Relaxed structures from a DFT study of an O vacancy near the interface of amorphous Al2O3 on amorphous InGa3Zn2O8

They can include metastable forms and reference structures, such as a clean host or a free molecule. Learned potentials proposed many of the starting structures, and made any amorphous part.

A periodic cell (Al104Ga60In20O315Zn40), relaxed in HSE06:
539
Lattice="11 11 0 -11 11 0 0 0 25.3497" pbc="T T T"
Ga -2.632 3.936 0.214
O -3.143 9.359 0.21
O 7.862 9.362 0.223
Ga -2.635 14.943 0.221
O 0.269 9.899 0.27
O 0.274 20.9 0.272
In 2.526 3.896 0.396
In 2.524 14.902 0.4
O -5.4 7.194 0.68
O 5.606 7.189 0.703
Zn -3.486 11.299 0.686
Zn 7.538 11.309 0.704
Zn -7.417 11.684 0.672
Zn 3.578 11.685 0.671
Ga -1.426 9.083 0.915
Ga -5.465 16.241 0.947
Ga 5.537 16.242 0.943
Ga -1.422 20.086 0.924
Ga 3.432 7.332 0.98
Ga 3.444 18.339 0.978
O -2.061 5.494 1.133
O 3.679 5.464 1.113
O -2.06 16.499 1.138
O 3.681 16.469 1.114
In -0.031 6.189 1.228
O 1.504 7.715 1.17
O -5.223 14.186 1.193
O 5.784 14.19 1.195
In -0.027 17.195 1.231
O 1.514 18.718 1.169
O -2.021 2.861 1.592
O -2.022 13.867 1.595
O 0.332 0.994 1.732
Zn -0.072 2.882 1.651
O -7.722 10.122 1.741
O 3.27 10.126 1.743
O 0.329 11.994 1.729
O -8.038 13.308 1.671
O 2.961 13.309 1.668
Zn -0.073 13.883 1.656
Zn -9.567 9.698 1.885
Zn 1.428 9.691 1.882
O -2.032 10.541 2.127
O 8.973 10.543 2.142
O -4.732 11.357 2.186
O 6.278 11.359 2.193
O 0.728 4.486 2.341
O -1.133 7.798 2.316
O 0.735 15.492 2.334
O -1.129 18.803 2.325
Ga -4.963 13.101 2.612
Ga 6.04 13.104 2.614
O -7.068 7.821 2.749
O 3.922 7.819 2.745
O -5.018 5.526 2.777
Zn -2.707 6.413 2.758
O -5.023 16.52 2.783
Zn -2.703 17.421 2.764
O -3.759 8.005 3.089
O 7.238 8.007 3.101
Ga -0.727 11.386 3.124
Ga 10.279 11.392 3.135
Zn -2.313 3.67 3.276
Ga -5.391 7.298 3.331
Ga 5.602 7.298 3.32
Zn -2.323 14.674 3.277
Ga -7.153 9.886 3.454
Ga 3.837 9.89 3.454
In -3.721 10.012 3.457
In 7.277 10.013 3.475
Ga -8.179 13.029 3.456
Ga 2.82 13.032 3.453
O 0.36 9.842 3.58
O 0.372 20.852 3.59
O 0.94 6.738 3.889
O -3.727 13.447 3.935
O -6.352 13.549 3.857
O 7.276 13.453 3.936
O 4.647 13.552 3.854
Zn -6.233 15.584 3.908
Zn 4.771 15.588 3.904
O 0.948 17.751 3.883
Ga -0.301 8.085 3.952
Ga -0.295 19.096 3.959
Ga 1.251 4.828 4.074
O -8.133 11.366 4.133
O 2.856 11.37 4.134
Ga 1.257 15.841 4.067
O -1.004 1.844 4.285
O -2.315 5.243 4.296
Zn 2.795 7.144 4.287
O -1.005 12.838 4.273
O -2.319 16.245 4.298
Zn 2.801 18.152 4.297
O -5.582 9.756 4.38
O 5.405 9.755 4.382
O 1.753 2.964 4.575
O 1.751 13.976 4.562
O 3.091 5.217 4.66
O 3.098 16.226 4.656
O -2.388 10.678 4.934
O 8.617 10.681 4.947
O -8.037 8.929 5.017
O 2.939 8.927 5.005
O 5.115 7.223 5.144
Zn -9.399 10.346 5.118
Zn 1.583 10.349 5.107
O -5.86 7.221 5.154
Ga -2.702 12.521 5.209
Ga 8.292 12.523 5.211
O -0.991 8.017 5.622
Ga -5.528 13.458 5.564
Ga 5.468 13.463 5.563
O -5.103 15.265 5.621
O 5.894 15.27 5.615
O -0.971 19.043 5.634
O 0.511 4.705 5.816
Zn -0.297 13.923 5.844
O 0.513 15.721 5.803
Zn -0.312 2.917 5.875
Ga -6.376 8.859 5.967
Ga 4.588 8.855 5.964
O -4.361 12.167 6.123
O 6.628 12.159 6.109
In -3.206 4.984 6.196
In -3.2 15.986 6.202
Zn 4.795 5.866 6.416
Zn 4.793 16.87 6.429
O -2.263 2.864 6.497
In 2.43 3.875 6.516
O -2.248 13.867 6.487
In 2.431 14.88 6.508
Zn -0.269 6.339 6.581
Zn -0.255 17.356 6.582
In -1.911 9.566 6.68
In 9.105 9.588 6.707
O 0.553 10.299 6.68
O -6.963 13.454 6.737
O 4.039 13.462 6.737
O 0.598 21.317 6.71
O -6.45 10.45 6.989
O 4.517 10.442 6.981
O -3.93 9.158 7.211
O 7.087 9.193 7.225
Ga -4.675 10.822 7.397
Ga 6.279 10.825 7.382
O 0.966 13.501 7.419
O 0.955 2.498 7.462
O -1.837 5.736 7.462
O 1.286 7.077 7.501
O -1.824 16.748 7.456
O 1.311 18.085 7.494
O -4.699 17.022 7.649
O 3.606 5.105 7.732
O -4.705 5.996 7.67
O 3.598 16.106 7.735
O -6.782 8.05 7.776
O 4.203 8.055 7.778
Ga 0.832 8.776 7.783
Zn -9.501 11.628 7.781
Zn 1.469 11.604 7.768
Ga 0.86 19.78 7.797
O -2.214 11.249 8.056
O 8.875 11.28 8.085
Ga -6.563 12.933 8.445
O -0.915 8.901 8.486
Ga 4.422 12.936 8.451
In -2.963 13.228 8.468
In 8.035 13.225 8.485
O -0.887 19.882 8.481
Zn 2.861 6.721 8.69
Ga -7.132 9.788 8.654
Ga 3.838 9.802 8.672
O -4.882 12.182 8.705
O 6.113 12.186 8.691
Zn 2.856 17.705 8.714
In -4.834 7.819 8.778
In 6.166 7.841 8.762
O -8.948 9.523 8.935
O 2.016 9.534 8.908
O -7.851 11.746 8.892
O 3.139 11.739 8.875
Ga -5.545 15.845 8.949
Ga 5.441 15.831 8.971
O -3.882 3.991 9.105
O -3.87 15.004 9.055
Ga 0.379 2.76 9.24
Zn -2.229 5.135 9.234
Ga 0.373 13.757 9.186
Zn -2.203 16.136 9.222
O -1.35 3.227 9.523
O -1.347 14.236 9.501
O -5.513 9.709 9.619
O 5.48 9.722 9.597
O 0.251 11.865 9.556
O -6.509 14.312 9.648
O 0.274 0.891 9.713
Ga -1.398 10.929 9.737
O 4.46 14.312 9.655
Ga 9.609 10.956 9.787
O 1.629 3.965 9.868
Ga -1.517 7.923 9.919
O 1.583 14.954 9.877
Ga -1.504 18.937 9.922
O -6.144 6.308 9.977
O 4.88 6.309 9.967
O -3.23 7.31 9.978
O -3.229 18.362 9.966
O -0.927 6.253 10.345
Zn -9.057 11.056 10.38
Zn 1.897 11.092 10.381
O -0.954 17.259 10.375
O -2.752 12.016 10.545
O 2.145 6.921 10.65
Zn -4.692 11.255 10.558
Zn 6.28 11.255 10.56
O 8.222 12.016 10.564
O 2.099 17.918 10.659
Ga 3.105 3.359 10.853
Ga 3.056 14.325 10.859
O -1.224 9.484 10.991
O -1.19 20.496 10.994
In 0.741 5.438 11.169
In 0.71 16.417 11.22
O 3.002 9.824 11.304
O -8.022 9.811 11.378
O 2.436 12.738 11.55
O -8.528 12.766 11.56
In -1.827 13.613 11.637
In -1.859 2.597 11.663
Zn -3.159 17.341 11.707
Zn -3.175 6.316 11.752
Ga 4.445 6.376 11.762
Ga 4.428 17.368 11.777
Ga 2.223 8.321 11.9
Ga 2.201 19.283 11.927
O -0.031 3.56 11.985
O 3.564 15.666 12.045
O 3.651 4.646 12.07
O -5.622 12.001 12.102
O 5.336 12.031 12.069
O -0.096 14.615 12.068
O -2.823 15.457 12.12
O -2.783 4.464 12.164
O -4.928 6.915 12.43
O 6.086 6.898 12.435
Zn 3.628 11.242 12.508
Zn -7.285 11.157 12.554
Ga 0.839 12.346 12.743
O -0.674 1.111 12.842
Ga -1.127 9.081 12.835
Ga -1.136 20.105 12.844
Ga 1.116 1.54 12.853
O -2.493 18.855 12.95
O 3.512 7.482 12.976
O -2.498 7.849 12.985
O 0.639 8.304 12.987
O 3.499 18.467 13.005
O 0.626 19.312 13.013
O 0.65 5.636 13.287
O 0.664 16.621 13.335
Ga 6.205 12.852 13.417
Ga 6.758 8.245 13.55
O 1.966 10.992 13.514
Ga -4.661 12.741 13.45
O -2.782 12.812 13.523
Ga -4.259 8.233 13.572
O -8.987 11.075 13.56
O 8.05 13.113 13.623
Al 0.074 4.05 13.7
O -4.84 14.559 13.74
O 6.013 14.662 13.697
Al -3.165 4.086 13.845
O 6.598 10.037 13.8
Al 0.14 15.017 13.843
Zn -6.718 15.114 13.779
Zn 4.142 15.134 13.763
Al -3.138 15.213 13.822
O -4.425 10.023 13.854
O 1.248 13.643 14.003
O 1.306 2.858 14.085
Al 0.743 7.045 14.277
Al 0.703 18.047 14.299
O 9.733 10.037 14.426
O -1.239 10.063 14.411
O -1.435 4.042 14.611
Ga 9.461 11.953 14.584
O -1.503 14.949 14.594
O -3.487 5.598 14.812
Al 3.78 7.495 14.805
Ga -1.61 11.899 14.753
O -3.471 16.676 14.8
Al -7.251 7.491 14.852
O 4.274 5.707 15.002
O 4.212 16.694 15.028
O -5.206 7.601 15.125
O 5.803 7.638 15.114
O -7.592 9.292 15.131
O 3.405 9.272 15.118
Al 2.051 10.45 15.146
O 5.541 12.362 15.126
Al -8.941 10.476 15.193
O -5.408 12.344 15.162
O 2.142 6.769 15.258
O -0.637 7.283 15.317
Al 6.503 10.847 15.329
O 2.097 17.8 15.29
Al -4.522 10.801 15.399
O -0.663 18.292 15.356
O 3.38 3.427 15.479
O 3.3 14.407 15.471
Al -5.113 5.786 15.641
Al -2.196 6.486 15.732
Al -5.084 16.83 15.662
Al 1.508 13.475 15.771
O 0.828 15.254 15.806
Al 2.533 16.11 15.837
Al -2.229 17.537 15.809
O -0.433 1.913 15.893
Al 1.473 2.514 15.856
Al 2.622 5.11 15.872
Al -1 8.986 15.942
O 8.097 11.383 15.917
O -0.46 12.868 15.946
Al -1.016 20.021 15.929
O 0.715 9.643 16.042
O -2.924 11.303 16.018
O 2.336 11.933 16.049
O 0.924 4.281 16.121
O -2.683 8.214 16.099
O -8.665 11.978 16.06
O -2.695 19.269 16.118
O 0.702 20.673 16.056
Al -6.142 13.697 16.185
Al 4.818 13.699 16.162
Al -1.131 3.567 16.403
Al -1.142 14.552 16.389
O 5.777 9.824 16.539
O -5.121 15.15 16.495
O 5.848 15.127 16.495
O -5.238 9.762 16.584
Al 4.119 9.347 16.75
Al -4.35 8.194 16.773
Al 6.632 8.248 16.761
Al -6.903 9.32 16.79
O -1.945 5.186 16.938
O -1.949 16.163 16.93
O -2.841 2.881 16.953
O -6.92 7.604 17.016
O 4.157 7.639 17.043
O -2.844 13.844 16.987
O -4.248 6.364 17.192
O -4.198 17.399 17.177
Al -3.619 4.429 17.366
Al -3.606 15.401 17.382
Al 8.057 12.221 17.483
O 2.743 5.308 17.617
O -8.072 10.2 17.636
Al -2.965 12.198 17.555
O 2.623 16.268 17.585
O 2.964 10.191 17.65
O -6.593 12.949 17.676
O 4.391 12.951 17.661
O 1.63 13.567 17.748
O 1.635 2.534 17.816
Al 1.22 9.616 17.773
Al 1.184 20.624 17.793
Al -8.23 12.031 17.926
Al 2.772 12.023 17.906
O -0.707 9.114 18.11
Al 2.908 17.937 18.138
O -0.718 20.122 18.139
O -0.605 3.465 18.213
Al 1.278 4.353 18.217
Al 2.973 6.976 18.16
O 1.506 7.951 18.228
O -0.578 14.476 18.198
O 1.476 18.952 18.234
O 6.631 11.628 18.34
O -4.389 11.593 18.375
Al 1.274 15.317 18.361
O -4.057 8.513 18.503
O 6.936 8.545 18.487
O -1.533 11.822 18.507
O 9.454 11.829 18.491
Al 0.027 12.801 18.513
Al 0.021 1.815 18.566
O 0.219 5.739 18.563
O -10.029 11.207 18.611
O 0.994 11.212 18.573
O 0.217 16.728 18.605
Al -3.657 17.844 18.945
Al -1.425 5.059 18.954
Al -3.646 6.813 18.959
Al -0.143 7.432 18.952
Al -1.44 16.06 18.962
Al -0.16 18.44 18.963
O -3.398 4.786 19.09
O -1.901 6.861 19.095
O -3.396 15.777 19.093
O -1.911 17.861 19.07
Al -5.777 12.534 19.229
Al 5.226 12.558 19.209
Al -1.427 10.248 19.345
Al 6.471 10.073 19.401
Al 9.556 10.266 19.355
Al -4.537 10.02 19.454
O -6.228 9.351 19.605
O 4.818 9.361 19.651
O -7.51 11.925 19.67
O 3.491 11.937 19.663
O 3.561 6.813 19.794
O 3.545 17.772 19.756
O 1.959 4.266 20.033
O -4.953 6.432 20.104
O 6.054 6.435 20.092
O -4.939 13.895 20.139
O 6.052 13.911 20.133
O 1.978 15.238 20.074
O -2.918 10.116 20.225
O 8.058 10.096 20.232
O 0.58 12.902 20.23
O 0.556 1.896 20.278
Al -9.933 11.152 20.494
Al 1.092 11.157 20.466
Al -4.771 15.691 20.529
Al 6.231 15.693 20.53
Al -6.02 7.829 20.595
Al 5.001 7.836 20.637
O -8.822 9.738 20.597
O 2.2 9.747 20.588
O 5.803 11.468 20.626
O -1.118 4.702 20.678
O 0.294 7.492 20.67
Al -7.143 10.457 20.674
Al 3.874 10.473 20.675
O -5.209 11.445 20.652
O -1.131 15.704 20.684
O 0.268 18.492 20.683
Al 3.025 5.489 20.8
O -0.445 10.32 20.769
Al 3.031 16.489 20.825
O -0.478 21.329 20.792
Al 1.402 3.061 21.217
Al 1.397 14.026 21.248
O 4.454 4.589 21.377
O 4.454 15.591 21.392
Al 0.149 5.823 21.53
Al 1.829 8.149 21.526
O -4.656 8.662 21.489
Al -4.336 12.803 21.489
Al 6.662 12.817 21.481
Al 0.131 16.825 21.54
Al 1.806 19.149 21.532
O 6.351 8.591 21.595
O 1.905 6.253 21.924
O -7.317 8.2 21.859
O 3.687 8.221 21.884
Al -3.285 9.596 21.88
Al 7.703 9.577 21.891
O 1.89 17.251 21.922
O -3.725 4.875 22.029
O 8.337 13.347 21.973
O -2.662 13.351 21.975
O -3.733 15.878 22.035
Al -2.039 4.215 22.138
Al -2.05 15.213 22.147
O -8.234 13.448 22.238
O -9.908 11.388 22.289
O 1.1 11.416 22.263
O 2.773 13.447 22.257
O 0.52 3.998 22.389
O 0.505 14.983 22.392
O -7.013 10.928 22.482
O 4.005 10.939 22.48
Al -0.274 10.184 22.582
Al -6.785 14.379 22.648
Al -0.29 21.175 22.601
O -1.809 9.065 22.709
Al 4.22 14.38 22.659
O -1.816 20.056 22.724
O -1.119 6.04 22.761
O -3.799 11.113 22.843
O 7.193 11.103 22.847
O -5.297 13.441 22.844
O 5.709 13.448 22.845
O -1.129 17.031 22.776
O 0.908 8.834 23.03
Al -8.439 11.83 23.04
Al 2.569 11.821 23.04
O 0.898 19.819 23.037
Al -4.345 5.769 23.433
O -5.906 6.413 23.391
O 5.08 6.402 23.417
Al -4.352 16.774 23.44
Al -1.665 7.479 23.532
Al -6.713 7.921 23.464
Al 4.292 7.922 23.48
Al -5.54 10.823 23.5
Al 5.464 10.816 23.519
Al -2.467 12.375 23.466
Al 8.523 12.364 23.461
Al -1.673 18.474 23.549
O -1.675 3.776 23.932
O -0.968 11.484 23.863
O 10.02 11.479 23.877
O -1.68 14.765 23.939
O -3.342 7.122 24.003
O -3.345 18.114 24.031
Al 0.09 3.975 24.057
O -5.522 9.149 24.089
O 5.465 9.153 24.135
Al 0.085 14.972 24.063
O -6.896 14.476 24.408
O 4.109 14.487 24.416
O -8.033 8.034 24.626
O 2.962 8.032 24.634
O -8.851 11.565 24.695
O 2.145 11.553 24.689
O -4.306 4.596 24.825
Al 1.127 8.396 24.773
Al -5.239 13.589 24.765
Al 5.763 13.591 24.768
O -4.308 15.592 24.827
Al 1.129 19.394 24.778
O -5.827 11.855 24.899
O 5.166 11.865 24.903
O -3.422 12.909 24.865
O 7.579 12.911 24.864
O 0.968 5.153 25.009
O -0.661 7.71 24.977
Al -4.351 8.194 25.031
O 0.966 16.155 25.006
O -0.66 18.709 24.989
O 0.558 2.6 25.061
Al 6.651 8.196 25.054
O 0.562 13.599 25.065
Al 0.437 0.758 25.217
Al 0.437 11.756 25.216
